Relaxed point defects in Cs3Bi2I6Br3 (P-3m1)

Each is one defect in a periodic cell, named by the atoms that it adds and removes. Nearby atoms may have rearranged, and its site needn't be the most stable one. Unless it was free, the lattice is the bulk crystal's, which may come from another functional.

One Br vacancy (Bi8Br11Cs12I24, charge +1), relaxed in r2SCAN+rVV10:
55
Lattice="0 0 10.1746 16.6282 0 0 8.3141 14.4005 0" pbc="T T T"
Cs 16.343 0.007 -0.001
Br 8.3 7.193 0.007
Br 16.622 7.199 0.002
Br 22.865 10.807 0.017
Cs 16.914 14.399 0.004
Br 20.786 14.397 0.005
Cs 12.478 6.983 0.067
Br 10.395 11.093 0.214
Br 14.509 11.087 0.246
Bi 4.156 2.381 1.7
Bi 12.471 2.385 1.79
Bi 8.315 9.6 1.815
Bi 16.619 9.602 1.812
I 2.052 0.983 3.193
I 6.256 0.984 3.205
I 4.157 4.783 3.252
Cs 8.414 4.82 3.32
Cs 16.524 4.818 3.319
Cs 20.787 11.982 3.345
I 10.352 1.136 3.373
I 14.587 1.136 3.382
I 6.177 8.317 3.365
I 10.447 8.341 3.408
I 14.496 8.345 3.406
I 18.76 8.317 3.357
I 12.475 4.815 3.453
Cs 12.463 11.865 3.485
I 16.679 11.973 3.545
I 8.273 11.971 3.55
I 8.36 2.431 6.621
I 16.571 2.433 6.625
Cs 4.166 2.535 6.682
I 20.78 9.585 6.724
Cs 12.471 2.425 6.83
I 6.179 6.058 6.771
I 10.45 6.09 6.834
I 14.497 6.083 6.815
I 18.767 6.055 6.772
Cs 16.733 9.584 6.849
I 18.674 13.279 6.789
I 22.908 13.261 6.81
Cs 8.213 9.583 6.86
I 12.473 9.625 6.907
I 10.373 13.429 6.976
I 14.587 13.422 6.992
Bi 8.308 4.796 8.363
Bi 16.636 4.798 8.361
Bi 20.782 12.017 8.386
Bi 12.471 12.019 8.471
Br 2.099 3.293 9.933
Br 6.221 3.282 9.936
Cs 20.782 7.431 10.111
Br 10.382 3.588 10.164
Br 14.566 3.589 10.168
Br 18.677 10.812 10.171

One Br vacancy (Bi8Br11Cs12I24, charge -1), relaxed in r2SCAN+rVV10:
55
Lattice="0 0 10.1746 16.6282 0 0 8.3141 14.4005 0" pbc="T T T"
Cs 8.679 0.025 0.018
Br 8.314 7.193 0.016
Br 16.628 7.199 0.007
Cs 24.576 14.326 0.011
Br 20.785 14.365 0.037
Cs 12.437 7.562 0.062
Br 22.83 10.831 0.086
Br 18.626 10.929 0.067
Br 10.332 11.181 0.411
Br 14.548 11.367 0.561
Bi 4.156 1.43 0.961
Bi 12.486 2.387 1.765
Bi 8.306 9.569 1.937
Bi 16.607 9.616 1.925
I 2.088 0.525 2.858
I 6.254 0.649 2.93
I 4.009 4.469 2.929
Cs 7.927 4.555 2.853
Cs 16.747 4.735 2.947
I 18.821 8.21 3.225
I 14.569 0.996 3.326
I 10.36 1.054 3.316
I 6.117 8.137 3.278
Cs 20.775 11.866 3.322
I 12.533 4.818 3.412
I 10.441 8.278 3.471
I 14.528 8.256 3.484
I 8.132 11.782 3.865
Cs 12.534 11.764 3.858
I 16.815 11.793 3.891
Cs 4.092 2.648 6.289
I 8.488 2.646 6.282
I 16.44 2.621 6.27
I 6.188 6.144 6.74
I 18.736 6.146 6.723
I 20.718 9.604 6.728
Cs 12.476 2.554 6.839
I 18.683 13.43 6.865
I 22.892 13.364 6.881
I 14.426 6.191 6.981
I 10.521 6.277 6.953
Cs 16.509 9.656 7.204
I 12.624 9.945 7.193
I 10.373 13.758 7.249
Cs 8.693 9.839 7.291
I 14.541 13.893 7.327
Bi 8.321 4.821 8.25
Bi 16.645 4.773 8.261
Bi 20.763 12.011 8.407
Bi 12.471 12.979 9.208
Br 2.067 2.982 9.595
Br 6.305 3.165 9.744
Br 14.636 3.414 10.092
Br 10.417 3.506 10.063
Cs 4.187 6.988 10.122

One I vacancy (Bi8Br12Cs12I23, charge +1), relaxed in r2SCAN+rVV10:
55
Lattice="0 0 10.1746 16.6282 0 0 8.3141 14.4005 0" pbc="T T T"
Br 10.454 10.803 0.076
Cs 12.247 7.308 0.228
Br 9.981 3.422 0.338
Br 18.171 3.759 0.349
Br 14.503 11.291 0.369
Bi 4.216 2.364 1.724
Bi 12.472 2.442 1.743
Bi 16.587 9.577 1.719
Bi 8.342 9.577 1.837
I 6.461 1.07 3.005
I 18.746 8.086 3.048
I 14.828 1.3 3.077
I 6.156 8.352 3.329
Cs 20.917 11.951 3.273
I 2.195 1.068 3.427
I 8.3 12.043 3.405
I 10.581 1.039 3.471
I 4.292 4.735 3.463
Cs 8.441 4.784 3.494
I 12.562 4.813 3.505
I 14.566 8.324 3.481
Cs 12.53 11.865 3.511
I 16.893 11.911 3.46
Cs 16.716 4.754 3.588
I 10.398 8.366 3.584
Cs 4.256 2.342 6.697
I 6.382 6.131 6.673
I 20.824 9.56 6.676
I 10.359 13.021 6.696
I 22.933 13.249 6.722
I 8.289 2.31 6.787
Cs 16.787 9.734 6.794
I 14.634 13.222 6.779
I 18.701 13.211 6.76
Cs 12.381 2.229 6.852
I 16.473 2.457 6.86
I 18.667 6.057 6.934
Cs 8.422 9.551 6.93
I 10.665 5.866 7.003
I 12.729 9.419 7.041
Bi 20.837 11.986 8.348
Bi 8.314 4.764 8.433
Bi 12.518 12.022 8.445
Bi 16.57 4.826 8.618
Br 13.96 4.018 9.741
Br 15.964 7.514 9.707
Br 3.79 0.273 9.825
Br 5.804 3.847 9.858
Br 12.48 0.04 10.103
Cs 4.455 7.356 10.051
Br 18.67 10.745 10.063
Cs 8.383 14.09 10.111
Cs 16.923 14.227 10.135
Br 8.368 7.203 10.172
Br 6.29 10.794 10.152

One Cs vacancy (Bi8Br12Cs11I24, charge -1), relaxed in r2SCAN+rVV10:
55
Lattice="0 0 10.1746 16.6282 0 0 8.3141 14.4005 0" pbc="T T T"
Br 6.263 3.602 0.005
Br 10.365 3.628 0.02
Br 8.288 7.158 0.02
Br 22.739 10.6 0
Br 12.701 14.391 -0.001
Bi 4.142 2.387 1.775
Bi 12.483 2.39 1.774
Bi 8.314 9.609 1.773
Bi 16.63 9.598 1.767
Cs 8.314 4.799 3.262
Cs 16.628 4.756 3.263
Cs 12.441 12.016 3.257
Cs 20.829 12.019 3.251
I 2.051 1.196 3.414
I 6.281 1.189 3.403
I 10.336 1.198 3.389
I 14.582 1.176 3.394
I 4.208 4.842 3.398
I 12.454 4.831 3.415
I 10.415 8.336 3.392
I 6.207 8.363 3.403
I 14.499 8.358 3.365
I 18.763 8.358 3.365
I 8.344 12.027 3.4
I 16.638 12.059 3.378
I 12.493 9.564 6.743
I 8.312 2.342 6.775
I 16.609 2.366 6.759
I 6.183 6.031 6.775
I 10.448 6.04 6.796
I 18.737 6.04 6.752
I 14.526 6.051 6.758
I 20.753 9.561 6.756
I 10.359 13.221 6.766
I 14.603 13.206 6.764
I 18.663 13.203 6.751
I 22.889 13.211 6.754
Cs 4.12 2.378 6.915
Cs 12.507 2.381 6.908
Cs 8.316 9.644 6.909
Cs 16.632 9.6 6.901
Bi 8.312 4.801 8.387
Bi 16.63 4.788 8.386
Bi 12.458 12.008 8.384
Bi 20.799 12.012 8.385
Br 16.631 7.246 10.131
Br 14.578 10.775 10.139
Br 18.672 10.786 10.137
Cs 8.314 0.002 10.165
Br 12.234 0.004 10.161
Br 2.201 3.809 10.167
Br 14.426 3.822 10.17
Cs 4.161 7.203 10.165
Cs 12.479 7.199 10.166
Br 10.517 10.572 10.162

One Bi vacancy (Bi7Br12Cs12I24, charge -3), relaxed in r2SCAN+rVV10:
55
Lattice="0 0 10.1746 16.6282 0 0 8.3141 14.4005 0" pbc="T T T"
Br 6.283 3.578 0.016
Br 10.343 3.564 0.009
Br 8.317 7.205 0.011
Br 6.248 10.793 0.002
Br 10.382 10.791 0.001
Br 14.522 10.84 0.032
Br 18.709 10.848 0.01
Br 12.498 14.375 0.002
Br 20.75 14.368 0.012
Cs 8.317 0.008 0.061
Bi 4.069 2.447 1.704
Bi 12.556 2.446 1.704
Bi 16.628 9.496 1.706
Bi 8.315 9.597 1.787
Cs 8.31 4.698 3.265
Cs 12.557 12.043 3.273
Cs 20.696 12.047 3.27
I 2.001 1.158 3.362
I 6.268 1.167 3.398
I 10.355 1.179 3.403
I 14.613 1.153 3.371
I 4.158 4.872 3.374
I 12.469 4.873 3.371
I 14.486 8.342 3.368
I 18.775 8.349 3.365
I 6.169 8.366 3.389
I 10.453 8.367 3.401
I 16.638 12.029 3.419
I 8.327 12.068 3.394
Cs 16.621 4.784 3.82
I 8.296 2.342 6.777
I 16.62 2.299 6.804
I 6.149 6.041 6.8
I 10.487 6.034 6.805
I 14.465 6.045 6.805
I 18.793 6.046 6.807
I 12.485 9.514 6.792
I 20.76 9.519 6.788
I 14.624 13.227 6.806
I 18.661 13.245 6.784
I 10.329 13.25 6.786
I 22.936 13.253 6.795
Cs 3.838 2.575 6.869
Cs 12.791 2.575 6.874
Cs 16.632 9.243 6.861
Cs 8.318 9.596 6.937
Bi 8.314 4.814 8.356
Bi 12.465 11.996 8.361
Bi 20.795 11.996 8.36
Cs 16.629 0.438 10.069
Br 2.123 3.567 10.147
Cs 12.856 6.981 10.074
Cs 20.402 6.978 10.073
Br 16.627 7.263 10.138
Br 14.509 3.568 10.158

One Bi vacancy (Bi7Br12Cs12I24, charge -2, atomic moments summing to 0.7 μB), relaxed in r2SCAN+rVV10:
55
Lattice="0 0 10.1746 16.6282 0 0 8.3141 14.4005 0" pbc="T T T"
Br 6.299 3.472 0.011
Br 2.171 3.572 0.022
Br 10.385 10.743 -0.001
Br 14.548 10.874 0.015
Br 8.301 7.131 0.109
Br 18.784 10.925 0.138
Br 20.905 14.288 0.09
Br 12.484 14.373 0.055
Cs 16.622 14.387 0.129
Bi 12.54 2.436 1.701
Bi 16.617 9.517 1.709
Bi 4.107 2.434 1.757
Bi 8.298 9.592 1.815
Cs 8.32 4.71 3.255
I 12.403 4.902 3.282
I 14.422 8.349 3.261
Cs 12.522 12.031 3.279
Cs 20.711 12.04 3.337
I 8.314 12.115 3.344
I 6.292 1.119 3.431
I 2.016 1.178 3.406
I 10.388 1.15 3.421
I 14.645 1.26 3.426
Cs 16.529 4.845 3.397
I 4.239 4.883 3.396
I 18.707 8.264 3.391
I 6.138 8.424 3.446
I 10.42 8.383 3.461
I 16.627 11.982 3.495
I 14.433 6.069 6.647
I 8.313 2.384 6.732
Cs 4.181 2.4 6.844
Cs 12.773 2.627 6.809
I 16.908 2.747 6.807
I 18.543 5.624 6.792
I 10.451 6.053 6.828
Cs 16.541 9.261 6.771
I 20.592 9.469 6.829
I 12.456 9.578 6.754
I 10.308 13.321 6.824
I 14.609 13.252 6.844
I 22.924 13.277 6.781
I 6.101 6.061 6.868
I 18.644 13.294 6.882
Cs 8.306 9.6 6.959
Bi 8.3 4.806 8.394
Bi 12.444 12.016 8.397
Bi 20.778 11.992 8.41
Cs 12.87 7.003 9.961
Cs 16.667 0.451 10.078
Br 10.323 3.452 10.144
Br 14.494 3.563 10.117
Cs 20.422 6.966 10.088
Br 16.658 7.317 10.059
Br 6.257 10.693 10.107

One interstitial Br atom (Bi8Br13Cs12I24, charge +1), relaxed in r2SCAN+rVV10:
57
Lattice="0 0 10.1746 16.6282 0 0 8.3141 14.4005 0" pbc="T T T"
Br 8.301 7.197 0.009
Br 16.732 7.192 0.02
Cs 20.796 7.394 0.058
Cs 24.63 14.28 0.124
Br 14.031 10.415 0.159
Br 22.592 10.791 0.249
Br 14.901 3.466 0.31
Br 6.64 3.483 0.395
Br 4.878 0.026 1.021
Bi 8.333 9.651 1.744
Bi 16.608 9.664 1.708
Bi 12.495 2.419 1.809
Bi 4.166 2.787 1.936
I 16.557 12.232 3.132
I 1.819 1.604 3.24
I 10.561 8.399 3.171
I 10.19 1.38 3.299
I 12.498 4.918 3.344
Cs 8.354 4.952 3.332
I 18.856 8.691 3.287
Cs 16.499 4.947 3.379
I 8.588 12.113 3.36
Cs 20.837 12.088 3.36
I 4.223 5.212 3.477
I 14.702 8.352 3.536
Cs 12.624 11.742 3.49
I 14.446 1.121 3.602
I 6.342 8.493 3.563
I 6.075 1.151 3.688
I 10.53 13.253 6.489
Cs 3.995 2.653 6.639
I 10.259 5.929 6.623
I 18.559 6.045 6.619
I 18.817 13.292 6.573
I 12.376 9.191 6.651
I 8.058 2.292 6.812
Cs 12.411 2.353 6.798
Cs 16.739 9.436 6.844
I 20.752 9.495 6.847
Cs 8.24 9.443 6.875
I 14.802 12.789 6.907
I 23.067 13.025 6.868
I 16.669 2.189 7.016
I 14.408 5.765 6.954
I 6.039 5.993 7.023
Bi 12.474 11.585 8.222
Bi 8.278 4.745 8.441
Bi 20.768 11.999 8.365
Bi 16.677 4.735 8.48
Br 11.712 14.353 9.082
Br 10.026 10.873 9.798
Br 10.673 3.621 9.919
Br 2.636 3.915 9.943
Br 18.378 10.957 9.885
Cs 8.623 0.132 10.047
Cs 12.349 7.028 10.111
Br 12.475 0.01 10.173

One interstitial Br atom (Bi8Br13Cs12I24, charge -1), loosely relaxed in r2SCAN+rVV10:
57
Lattice="0 0 10.1746 16.6282 0 0 8.3141 14.4005 0" pbc="T T T"
Br 10.626 3.965 -0.001
Br 8.775 7.19 0.03
Br 22.752 10.657 0.009
Br 14.534 10.808 0.014
Br 16.639 7.144 0.053
Cs 16.649 14.076 0.145
Cs 24.894 14.347 0.072
Cs 20.53 7.378 0.185
Bi 4.111 2.377 1.712
Bi 12.38 2.446 1.697
Bi 8.307 9.481 1.701
Bi 16.596 9.574 1.803
Cs 8.564 4.921 2.89
I 6.227 1.059 3.235
Cs 16.568 4.668 3.182
Cs 12.375 12.029 3.212
I 3.949 4.853 3.251
Cs 20.824 12.034 3.253
I 2.004 1.124 3.363
I 14.511 1.109 3.357
I 10.234 1.294 3.352
I 12.613 4.842 3.395
I 6.267 8.182 3.383
I 14.467 8.359 3.359
I 10.519 8.509 3.376
I 8.22 11.989 3.365
I 18.66 8.354 3.483
I 16.579 11.995 3.457
Br 6.7 3.939 5.693
I 10.271 5.955 6.538
I 16.594 2.414 6.634
I 20.661 9.691 6.581
I 18.717 13.076 6.613
I 10.388 13.195 6.675
I 14.527 6.112 6.78
I 12.516 9.51 6.79
Cs 8.521 9.719 6.802
I 14.62 13.3 6.841
Cs 12.648 2.528 6.861
I 18.888 6.003 6.9
Cs 16.634 9.611 6.881
I 22.973 13.258 6.876
Cs 3.922 2.26 7.017
I 9.043 1.87 7.476
I 6.168 6.982 7.506
Bi 8.036 4.672 7.951
Bi 20.784 11.994 8.345
Bi 16.641 4.796 8.351
Bi 12.472 11.999 8.358
Br 6.022 3.566 9.965
Br 18.488 3.348 10.148
Br 14.582 3.497 10.106
Cs 12.469 7.176 10.148
Br 10.297 10.902 10.103
Br 12.264 14.331 10.15
Br 18.674 10.77 10.167
Br 20.634 14.389 10.158

One interstitial I atom (Bi8Br12Cs12I25, charge +1), loosely relaxed in r2SCAN+rVV10:
57
Lattice="0 0 10.1746 16.6282 0 0 8.3141 14.4005 0" pbc="T T T"
Br 10.469 10.703 0.021
Cs 16.635 14.294 0.035
Br 16.705 7.093 0.089
Cs 12.418 7.491 0.064
Br 18.818 10.795 0.138
Br 20.923 14.264 0.069
Br 18.249 2.952 0.236
Br 8.356 7.028 0.216
Cs 20.879 7.528 0.23
Br 12.703 14.338 0.154
Bi 12.463 2.374 1.68
Bi 16.641 9.543 1.838
Bi 8.317 9.599 1.805
Bi 4.151 2.363 1.858
Cs 16.537 4.688 2.96
I 12.355 4.936 3.055
I 6.449 1.315 3.294
I 14.655 1.293 3.334
Cs 8.303 4.823 3.267
I 14.377 8.439 3.312
Cs 12.526 12 3.287
I 8.36 12.106 3.325
I 10.438 1.168 3.444
I 4.07 4.883 3.391
I 6.121 8.558 3.446
I 16.611 12.049 3.396
Cs 20.73 12.055 3.359
I 2.216 1.02 3.549
I 10.385 8.429 3.497
I 18.622 8.301 3.604
I 15.975 6.466 6.26
I 6.517 6.291 6.635
Cs 4.242 2.171 6.741
I 8.231 2.41 6.716
I 16.607 2.398 6.682
I 13.134 6.003 6.712
I 10.243 6.118 6.728
I 12.465 9.732 6.696
I 22.857 13.191 6.671
I 20.63 9.49 6.813
Cs 8.345 9.837 6.804
I 14.565 13.309 6.765
Cs 12.48 2.168 6.907
I 18.65 13.316 6.897
Cs 16.679 10.049 6.994
I 10.283 13.315 6.984
I 19.478 5.553 7.498
Bi 20.799 11.95 8.391
Bi 12.492 12.059 8.447
Bi 16.913 4.619 8.543
Bi 8.143 4.695 8.522
Br 14.348 3.653 9.885
Br 5.866 3.752 9.898
Br 6.365 10.717 10.004
Br 10.208 3.237 10.061
Br 14.656 10.743 10.083
Cs 24.721 14.207 10.155

One interstitial I atom (Bi8Br12Cs12I25, charge -1), loosely relaxed in r2SCAN+rVV10:
57
Lattice="0 0 10.1746 16.6282 0 0 8.3141 14.4005 0" pbc="T T T"
Br 8.82 7.241 0.01
Br 16.671 7.152 0.04
Br 14.55 10.817 0.004
Br 18.702 10.791 0.028
Cs 16.678 14.043 0.146
Cs 24.828 14.316 0.067
Cs 20.522 7.441 0.171
Bi 4.083 2.354 1.692
Bi 12.387 2.461 1.695
Bi 8.316 9.501 1.707
Bi 16.604 9.574 1.809
Cs 8.668 5 2.816
I 6.199 0.95 3.133
I 3.901 4.891 3.125
Cs 16.574 4.651 3.175
Cs 12.344 12.024 3.197
I 14.507 1.105 3.344
I 10.214 1.323 3.337
I 14.45 8.36 3.327
Cs 20.832 12.015 3.296
I 2.008 1.139 3.417
I 12.643 4.846 3.408
I 6.257 8.197 3.374
I 10.513 8.522 3.402
I 8.235 12.015 3.358
I 18.653 8.334 3.506
I 16.581 11.993 3.479
I 6.616 3.836 5.617
I 10.281 5.955 6.542
I 16.535 2.395 6.647
I 20.633 9.673 6.62
I 18.692 13.059 6.616
I 10.348 13.135 6.67
Cs 12.665 2.594 6.836
I 14.58 6.149 6.756
I 12.564 9.523 6.761
Cs 8.552 9.689 6.813
I 22.945 13.241 6.819
I 18.936 5.933 6.904
Cs 16.638 9.626 6.855
I 14.602 13.376 6.859
Cs 3.768 2.164 7.175
I 9.126 1.869 7.572
I 6.189 7.005 7.575
Bi 8.066 4.67 8.002
Bi 16.648 4.795 8.345
Bi 12.477 11.996 8.347
Bi 20.781 12.009 8.342
Br 6.033 3.512 9.969
Br 12.351 0.024 10.127
Br 14.571 3.554 10.117
Cs 12.51 7.237 10.133
Br 10.366 10.839 10.125
Br 18.414 3.289 10.173
Br 10.69 4.042 10.172
Br 22.804 10.716 10.164
Br 12.137 14.287 10.169

One interstitial Bi atom (Bi9Br12Cs12I24, charge +3), loosely relaxed in r2SCAN+rVV10:
57
Lattice="0 0 10.1746 16.6282 0 0 8.3141 14.4005 0" pbc="T T T"
Cs 8.31 0.004 0
Br 2.09 3.623 0.001
Cs 4.157 7.198 0
Cs 12.469 7.2 0
Br 16.632 7.244 0.022
Br 10.394 10.8 0.001
Br 14.57 10.757 0.03
Br 18.675 10.761 0.024
Bi 4.345 2.508 1.643
Bi 12.282 2.506 1.644
Bi 8.311 9.378 1.644
Bi 16.626 9.6 1.977
Cs 16.627 4.876 3.243
I 2.095 1.161 3.254
I 14.539 1.191 3.28
Cs 8.312 4.798 3.339
I 8.301 11.972 3.315
Cs 12.545 11.956 3.258
Cs 20.712 11.954 3.255
I 6.295 1.187 3.366
I 10.339 1.185 3.37
I 4.166 4.841 3.38
I 12.468 4.849 3.372
I 10.428 8.341 3.362
I 6.193 8.357 3.364
I 14.479 8.361 3.444
I 18.769 8.358 3.449
I 16.632 12.077 3.445
Bi -0.001 -0.001 5.082
I 8.308 2.32 6.727
I 6.171 6.042 6.726
I 10.46 6.036 6.729
I 16.657 2.438 6.833
I 18.75 6.046 6.81
I 14.51 6.058 6.81
I 12.474 9.551 6.803
Cs 16.628 9.601 6.836
I 20.764 9.551 6.801
I 14.611 13.206 6.81
I 18.648 13.217 6.81
Cs 4.232 2.446 6.924
Cs 12.399 2.445 6.929
Cs 8.321 9.518 6.918
I 10.432 13.226 6.86
I 22.853 13.214 6.892
Bi 8.311 4.797 8.198
Bi 16.628 5.021 8.526
Bi 12.657 11.894 8.531
Bi 20.596 11.893 8.533
Br 10.364 3.641 10.149
Cs 0.008 0.003 10.159
Br 4.215 0.004 10.166
Br 12.42 0.003 10.171
Br 6.267 3.649 10.155
Br 14.539 3.602 10.16
Br 8.309 7.153 10.15
Br 6.22 10.776 10.173

One interstitial Bi atom (Bi9Br12Cs12I24, charge +2, atomic moments summing to 0.8 μB), relaxed in r2SCAN+rVV10:
57
Lattice="0 0 10.1746 16.6282 0 0 8.3141 14.4005 0" pbc="T T T"
Cs 8.316 0.003 0.005
Br 14.574 3.582 0.002
Cs 12.463 7.192 0.005
Cs 20.777 7.21 0.003
Br 22.84 10.781 0.02
Br 16.627 7.341 0.12
Br 14.48 10.698 0.052
Bi 4.32 2.503 1.654
Bi 12.315 2.509 1.658
Bi 8.305 9.375 1.665
Bi 16.612 9.62 1.978
I 2.072 1.02 3.157
I 14.501 0.971 3.202
Cs 16.632 4.905 3.244
Cs 8.315 4.803 3.278
I 6.156 8.239 3.308
I 10.479 8.263 3.297
Cs 12.529 11.939 3.276
Cs 20.702 11.925 3.277
I 6.287 1.222 3.405
I 10.304 1.249 3.371
I 4.062 4.847 3.391
I 12.578 4.849 3.399
I 8.302 11.794 3.421
I 16.625 12.183 3.423
I 14.481 8.393 3.507
I 18.766 8.403 3.494
Bi 16.628 0.002 5.084
I 8.322 2.223 6.749
I 16.633 2.617 6.735
I 6.179 6.006 6.679
I 10.46 5.995 6.664
I 12.356 9.551 6.778
I 20.878 9.557 6.777
I 14.654 13.131 6.817
I 18.67 13.184 6.758
Cs 4.242 2.48 6.891
Cs 12.415 2.453 6.915
I 14.472 6.151 6.869
I 18.79 6.152 6.865
Cs 8.307 9.496 6.918
Cs 16.635 9.596 6.902
I 10.481 13.433 6.918
I 22.883 13.366 7.013
Bi 8.326 4.783 8.203
Bi 16.632 5.025 8.508
Bi 12.622 11.887 8.521
Bi 20.622 11.899 8.519
Br 10.433 3.684 10.14
Br 8.341 7.064 10.051
Br 12.312 0.011 10.165
Br 2.084 3.595 10.153
Br 6.253 3.65 10.166
Br 18.679 10.756 10.173
Br 10.329 10.85 10.153
Cs 8.341 14.385 10.164
Br 12.627 14.395 10.173

Br in place of one Cs atom (Bi8Br13Cs11I24, charge -2), loosely relaxed in r2SCAN+rVV10:
56
Lattice="0 0 10.1746 16.6282 0 0 8.3141 14.4005 0" pbc="T T T"
Br 6.283 3.63 0.047
Br 10.361 3.649 0.038
Br 8.307 7.164 0.02
Br 10.58 10.495 0.006
Br 22.687 10.51 0.005
Bi 4.086 2.359 1.767
Bi 12.533 2.365 1.764
Bi 16.629 9.603 1.753
Bi 8.315 9.661 1.769
Cs 16.626 4.673 3.181
Cs 8.307 4.798 3.25
Cs 12.363 12.06 3.206
Cs 20.895 12.056 3.207
I 2.052 1.186 3.446
I 6.262 1.207 3.407
I 10.34 1.229 3.383
I 14.563 1.171 3.439
I 4.181 4.823 3.399
I 12.464 4.821 3.411
I 6.218 8.345 3.386
I 10.398 8.329 3.393
I 14.485 8.379 3.352
I 18.759 8.371 3.368
I 16.645 12.069 3.363
I 8.325 12.007 3.465
I 16.607 2.401 6.693
I 10.378 13.21 6.715
I 18.684 13.195 6.744
I 22.898 13.216 6.731
I 8.302 2.329 6.796
I 6.177 6.033 6.785
I 10.456 6.03 6.795
I 18.724 6.043 6.768
I 14.549 6.072 6.771
I 12.489 9.578 6.755
I 20.763 9.575 6.753
I 14.596 13.182 6.766
Cs 16.637 9.603 6.917
Cs 4.029 2.334 6.979
Cs 12.579 2.345 6.961
Cs 8.321 9.716 6.975
Bi 16.631 4.74 8.391
Bi 8.313 4.801 8.403
Bi 12.413 12.038 8.395
Bi 20.852 12.038 8.391
Br 16.642 7.247 10.128
Br 14.597 10.775 10.117
Br 18.669 10.772 10.12
Br 0.043 0.041 10.162
Br 4.511 0.001 10.165
Br 12.12 0.001 10.164
Br 2.264 3.905 10.154
Br 14.373 3.91 10.159
Cs 12.467 7.196 10.166
Cs 20.781 7.206 10.165
Cs 16.625 14.398 10.166

Br in place of one Cs atom (Bi8Br13Cs11I24, charge -1, atomic moments summing to 0.7 μB), relaxed in r2SCAN+rVV10:
56
Lattice="0 0 10.1746 16.6282 0 0 8.3141 14.4005 0" pbc="T T T"
Br 20.434 14.385 0.017
Br 1.085 0.226 0.06
Br 10.437 3.886 0.094
Br 10.518 10.696 0.114
Br 16.478 7.06 0.16
Br 22.62 10.671 0.172
Br 6.315 3.847 0.384
Bi 4.076 2.354 1.694
Bi 16.605 9.595 1.716
Bi 12.446 2.388 1.784
Bi 8.287 9.566 1.79
I 1.715 0.982 2.926
Cs 16.522 4.779 3.148
I 16.663 12.137 3.2
I 6.206 8.083 3.272
I 10.399 8.184 3.294
I 18.793 8.459 3.331
Cs 12.321 11.946 3.302
Cs 20.821 11.967 3.254
I 10.162 1.341 3.352
I 12.604 4.83 3.423
I 14.397 1.014 3.475
Cs 8.233 4.716 3.455
I 14.499 8.493 3.465
I 5.957 1.124 3.602
I 3.811 4.633 3.553
I 8.23 11.833 3.657
I 16.768 2.551 6.472
I 18.816 13.225 6.578
I 10.363 5.885 6.699
I 21.035 9.638 6.653
I 14.654 13.004 6.696
I 10.446 13.431 6.734
I 6.071 5.876 6.798
I 18.641 6.332 6.829
I 12.24 9.602 6.774
Cs 16.578 9.63 6.793
Cs 12.584 2.393 6.911
I 14.448 6.102 6.863
I 8.227 2.206 7.012
Cs 4.138 2.392 7.053
Cs 8.341 9.766 7.058
I 23.085 13.391 7.11
Bi 8.274 4.788 8.448
Bi 16.64 4.803 8.357
Bi 20.853 12.041 8.37
Bi 12.437 12.075 8.41
Br 8.313 7.383 9.905
Br 18.557 10.639 9.878
Br 2.397 3.99 9.996
Br 14.507 10.584 10.029
Br 4.905 0.088 10.05
Br 14.488 3.587 10.107
Cs 20.792 7.287 10.117
Cs 16.783 14.196 10.077
Cs 12.457 7.211 10.157

I in place of one Cs atom (Bi8Br12Cs11I25, charge +2), relaxed in r2SCAN+rVV10:
56
Lattice="0 0 10.1746 16.6282 0 0 8.3141 14.4005 0" pbc="T T T"
Br 6.218 3.72 0.071
Cs 8.264 0.201 0.16
Br 10.342 3.803 0.275
Br 22.362 10.415 0.355
I 23.998 14.28 0.377
Bi 12.454 2.462 1.682
Bi 4.13 2.335 1.783
Bi 16.682 9.601 1.77
Bi 8.177 9.494 1.876
I 14.962 1.02 2.917
Cs 12.351 11.815 2.9
Cs 16.744 4.827 3.052
I 10.455 8.18 3.236
I 14.52 8.381 3.224
Cs 20.76 12.059 3.175
I 18.872 8.488 3.292
I 2.144 0.925 3.373
I 6.421 1.307 3.358
Cs 8.37 4.697 3.407
I 4.034 4.764 3.431
I 6.244 8.027 3.409
I 16.567 12.095 3.379
I 10.507 1.264 3.524
I 12.817 4.699 3.53
I 8.207 11.781 3.782
I 13.174 13.746 6.115
I 16.459 2.544 6.456
I 19.152 13.337 6.524
I 12.391 9.661 6.569
I 10.465 5.875 6.74
Cs 16.724 9.574 6.672
I 21.121 9.717 6.697
I 6.181 5.957 6.754
I 18.743 6.218 6.758
I 14.518 6.286 6.794
Cs 8.441 9.2 6.77
I 10.339 13.496 6.862
I 8.23 2.168 6.958
Cs 3.98 2.842 7.049
Cs 12.443 2.557 7.056
I 7.569 13.011 7.854
Bi 16.599 4.861 8.293
Bi 8.27 4.753 8.405
Bi 20.804 11.98 8.52
Bi 12.436 11.824 8.557
Br 18.582 10.949 9.718
Br 14.698 10.775 9.795
Br 14.361 3.854 10.027
Br 8.276 7.299 10.013
Br 18.713 3.633 10.127
Cs 12.408 7.098 10.088
Br 10.477 10.617 10.087
Br 11.89 0.042 10.154
Cs 4.185 7 10.155
Br 16.756 7.238 10.163
Br 12.815 14.281 10.157
